Relaxed crystal structures

ZrGeTe3 (R-3), relaxed in r2SCAN+rVV10:
{"group": "R-3", "cell": {"a": 7.054, "c": 21.102}, "sites": [["Zr", "6c", 0, 0, 0.3338], ["Ge", "6c", 0, 0, 0.0576], ["Te", "18f", -0.001, 0.3577, 0.0892]]}

GeSiTe3 (R-3), relaxed in r2SCAN+rVV10:
{"group": "R-3", "cell": {"a": 6.874, "c": 21.285}, "sites": [["Ge", "6c", 0, 0, 0.3331], ["Si", "6c", 0, 0, 0.0543], ["Te", "18f", -0.0004, 0.3499, 0.0886]]}

LiGe3SbTe5 (Cm), no spin, relaxed in r2SCAN+rVV10:
{"group": "Cm", "cell": {"a": 22.455, "b": 4.233, "c": 6.052, "beta": 106.64}, "sites": [["Li", "2a", 0.003, 0, 0.01], ["Ge", "2a", 0.2038, 0, 0.2262], ["Ge", "2a", 0.3991, 0, 0.4335], ["Ge", "2a", 0.8145, 0, 0.8316], ["Sb", "2a", 0.604, 0, 0.6224], ["Te", "2a", 0.0059, 0, 0.5012], ["Te", "2a", 0.212, 0, 0.693], ["Te", "2a", 0.4066, 0, 0.8924], ["Te", "2a", 0.6103, 0, 0.1039], ["Te", "2a", 0.8101, 0, 0.2943]]}
